Relaxed structures: Ag(111) on Ga-ended Ti2GaC(0001) (211 MAX structure)

The metal film is strained to fit the substrate, and the learned potential PET-MAD placed it. DFT then relaxed the substrate's upper half and the film's two nearest planes, with the rest of the film rigid.

The substrate's slab alone (24 C, 24 Ga and 48 Ti atoms), relaxed in r2SCAN+rVV10:
96
Lattice="-9.1835 -5.3021 0 0 -10.6042 0 0 0 31.4387" pbc="T T F"
Ti -6.123 -12.372 5.5
Ti -7.654 -9.721 5.5
Ti -4.593 -9.721 5.5
Ti -1.531 -9.721 5.5
Ti -6.123 -7.07 5.5
Ti -3.062 -7.07 5.5
Ti -0.001 -7.07 5.5
Ti -7.654 -4.419 5.5
Ti -4.593 -4.419 5.5
Ti -1.531 -4.419 5.5
Ti -3.062 -1.768 5.5
Ti -0.001 -1.768 5.5
C -7.654 -13.256 6.615
C -6.124 -10.605 6.615
C -3.062 -10.605 6.615
C -7.654 -7.954 6.615
C -4.593 -7.954 6.615
C -1.532 -7.954 6.615
C -6.124 -5.303 6.615
C -3.062 -5.303 6.615
C -0.001 -5.303 6.615
C -4.593 -2.652 6.615
C -1.532 -2.652 6.615
C -0.001 0 6.615
Ti -7.654 -11.488 7.781
Ti -4.593 -11.488 7.781
Ti -6.124 -8.837 7.781
Ti -3.062 -8.837 7.781
Ti -0.001 -8.837 7.781
Ti -7.654 -6.186 7.781
Ti -4.593 -6.186 7.781
Ti -1.532 -6.186 7.781
Ti -6.124 -3.535 7.781
Ti -3.062 -3.535 7.781
Ti -0.001 -3.535 7.781
Ti -1.532 -0.884 7.781
Ga -6.122 -12.372 9.957
Ga -7.653 -9.72 9.957
Ga -4.592 -9.72 9.957
Ga -1.531 -9.72 9.957
Ga -6.122 -7.069 9.957
Ga -3.061 -7.069 9.957
Ga 0 -7.069 9.957
Ga -7.653 -4.418 9.957
Ga -4.592 -4.418 9.957
Ga -1.531 -4.418 9.957
Ga -3.061 -1.767 9.957
Ga 0 -1.767 9.957
Ti -7.654 -11.489 12.149
Ti -4.592 -11.489 12.15
Ti -6.122 -8.836 12.149
Ti -3.063 -8.836 12.149
Ti 0.001 -8.836 12.149
Ti -1.532 -6.186 12.149
Ti -0.001 -3.534 12.149
Ti -1.531 -0.885 12.149
Ti -6.124 -14.138 12.151
Ti -7.653 -6.186 12.15
Ti -4.593 -6.187 12.151
Ti -3.061 -3.535 12.151
C -7.653 -13.254 13.284
C -6.124 -10.606 13.28
C -3.063 -10.603 13.279
C -7.652 -7.953 13.28
C -4.593 -7.953 13.284
C -1.53 -7.953 13.278
C -6.125 -5.301 13.281
C -3.062 -5.304 13.281
C -0.002 -5.301 13.279
C -4.59 -2.65 13.281
C -1.531 -2.651 13.285
C -0.001 -0.001 13.28
Ti -7.661 -15.021 14.449
Ti -6.12 -12.374 14.448
Ti -3.058 -12.366 14.448
Ti -7.654 -9.721 14.44
Ti -4.597 -9.72 14.445
Ti -1.531 -9.72 14.437
Ti -9.181 -7.074 14.447
Ti -6.123 -7.066 14.448
Ti -3.059 -7.075 14.447
Ti 0.001 -7.065 14.444
Ti -4.593 -4.419 14.443
Ti -1.535 -4.42 14.448
Ga -7.609 -11.473 16.582
Ga -4.575 -11.488 16.6
Ga -3.072 -8.901 16.583
Ga -6.16 -8.807 16.582
Ga -0.043 -8.797 16.581
Ga -7.662 -6.171 16.599
Ga -4.544 -6.174 16.584
Ga -1.54 -6.198 16.597
Ga -6.137 -3.583 16.584
Ga -0.012 -3.587 16.582
Ga -3.099 -3.501 16.584
Ga -1.478 -0.869 16.584

The substrate's slab alone (24 C, 24 Ga and 48 Ti atoms), relaxed in r2SCAN+rVV10:
96
Lattice="-9.1835 -5.3021 0 0 -10.6042 0 0 0 31.4387" pbc="T T F"
Ti -6.123 -12.372 5.5
Ti -7.654 -9.721 5.5
Ti -4.593 -9.721 5.5
Ti -1.531 -9.721 5.5
Ti -6.123 -7.07 5.5
Ti -3.062 -7.07 5.5
Ti -0.001 -7.07 5.5
Ti -7.654 -4.419 5.5
Ti -4.593 -4.419 5.5
Ti -1.531 -4.419 5.5
Ti -3.062 -1.768 5.5
Ti -0.001 -1.768 5.5
C -7.654 -13.256 6.615
C -6.124 -10.605 6.615
C -3.062 -10.605 6.615
C -7.654 -7.954 6.615
C -4.593 -7.954 6.615
C -1.532 -7.954 6.615
C -6.124 -5.303 6.615
C -3.062 -5.303 6.615
C -0.001 -5.303 6.615
C -4.593 -2.652 6.615
C -1.532 -2.652 6.615
C -0.001 0 6.615
Ti -7.654 -11.488 7.781
Ti -4.593 -11.488 7.781
Ti -6.124 -8.837 7.781
Ti -3.062 -8.837 7.781
Ti -0.001 -8.837 7.781
Ti -7.654 -6.186 7.781
Ti -4.593 -6.186 7.781
Ti -1.532 -6.186 7.781
Ti -6.124 -3.535 7.781
Ti -3.062 -3.535 7.781
Ti -0.001 -3.535 7.781
Ti -1.532 -0.884 7.781
Ga -6.122 -12.372 9.957
Ga -7.653 -9.72 9.957
Ga -4.592 -9.72 9.957
Ga -1.531 -9.72 9.957
Ga -6.122 -7.069 9.957
Ga -3.061 -7.069 9.957
Ga 0 -7.069 9.957
Ga -7.653 -4.418 9.957
Ga -4.592 -4.418 9.957
Ga -1.531 -4.418 9.957
Ga -3.061 -1.767 9.957
Ga 0 -1.767 9.957
Ti -7.653 -11.488 12.141
Ti -4.592 -11.488 12.141
Ti -6.122 -8.837 12.141
Ti -3.061 -8.837 12.141
Ti 0 -8.837 12.141
Ti -7.653 -6.186 12.141
Ti -4.592 -6.186 12.141
Ti -1.531 -6.186 12.141
Ti -6.122 -3.535 12.141
Ti -3.061 -3.535 12.141
Ti 0 -3.535 12.141
Ti -1.531 -0.884 12.141
C -7.653 -13.255 13.272
C -6.122 -10.604 13.272
C -3.061 -10.604 13.272
C -7.653 -7.953 13.272
C -4.592 -7.953 13.272
C -1.53 -7.953 13.272
C -6.122 -5.302 13.272
C -3.061 -5.302 13.272
C 0 -5.302 13.272
C -4.592 -2.651 13.272
C -1.53 -2.651 13.272
C 0 0 13.272
Ti -6.122 -12.372 14.435
Ti -7.652 -9.721 14.435
Ti -4.591 -9.721 14.435
Ti -1.53 -9.721 14.435
Ti -6.122 -7.07 14.435
Ti -3.061 -7.07 14.435
Ti 0 -7.07 14.435
Ti -7.652 -4.419 14.435
Ti -4.591 -4.419 14.435
Ti -1.53 -4.419 14.435
Ti -3.061 -1.768 14.435
Ti 0 -1.768 14.435
Ga -7.654 -11.488 16.573
Ga -4.593 -11.488 16.573
Ga -6.123 -8.837 16.573
Ga -3.062 -8.837 16.573
Ga -0.001 -8.837 16.573
Ga -7.654 -6.186 16.573
Ga -4.593 -6.186 16.573
Ga -1.532 -6.186 16.573
Ga -6.123 -3.535 16.573
Ga -3.062 -3.535 16.573
Ga -0.001 -3.535 16.573
Ga -1.532 -0.884 16.573

The strained film alone (52 Ag atoms), relaxed in r2SCAN+rVV10:
52
Lattice="-9.1835 -5.3021 0 0 -10.6042 0 0 0 31.4387" pbc="T T F"
Ag -9.119 -14.4 18.958
Ag -7 -12.361 18.958
Ag -2.055 -11.137 18.958
Ag -4.881 -10.322 18.958
Ag -7.706 -9.506 18.958
Ag -2.761 -8.282 18.958
Ag -5.587 -7.467 18.958
Ag -8.413 -6.651 18.958
Ag -0.642 -6.243 18.958
Ag -3.468 -5.427 18.958
Ag -6.293 -4.612 18.958
Ag -1.349 -3.388 18.958
Ag -4.174 -2.572 18.958
Ag -5.822 -13.584 21.263
Ag -8.648 -12.769 21.263
Ag -3.703 -11.545 21.263
Ag -6.528 -10.729 21.263
Ag -1.583 -9.506 21.263
Ag -4.409 -8.69 21.263
Ag -7.235 -7.874 21.263
Ag -2.29 -6.651 21.263
Ag -5.115 -5.835 21.263
Ag -7.941 -5.019 21.263
Ag -0.171 -4.612 21.263
Ag -2.996 -3.796 21.263
Ag -0.877 -1.757 21.263
Ag -7.469 -13.991 23.563
Ag -5.349 -11.952 23.563
Ag -8.175 -11.136 23.563
Ag -0.404 -10.728 23.563
Ag -3.23 -9.913 23.563
Ag -6.056 -9.097 23.563
Ag -8.882 -8.281 23.563
Ag -1.111 -7.873 23.563
Ag -3.937 -7.058 23.563
Ag -6.762 -6.242 23.563
Ag -1.817 -5.018 23.563
Ag -4.643 -4.203 23.563
Ag -2.524 -2.163 23.563
Ag -9.117 -14.399 25.916
Ag -6.998 -12.36 25.916
Ag -2.053 -11.136 25.916
Ag -4.878 -10.32 25.916
Ag -7.704 -9.505 25.916
Ag -2.759 -8.281 25.916
Ag -5.585 -7.465 25.916
Ag -8.411 -6.65 25.916
Ag -0.64 -6.242 25.916
Ag -3.466 -5.426 25.916
Ag -6.291 -4.61 25.916
Ag -1.346 -3.387 25.916
Ag -4.172 -2.571 25.916
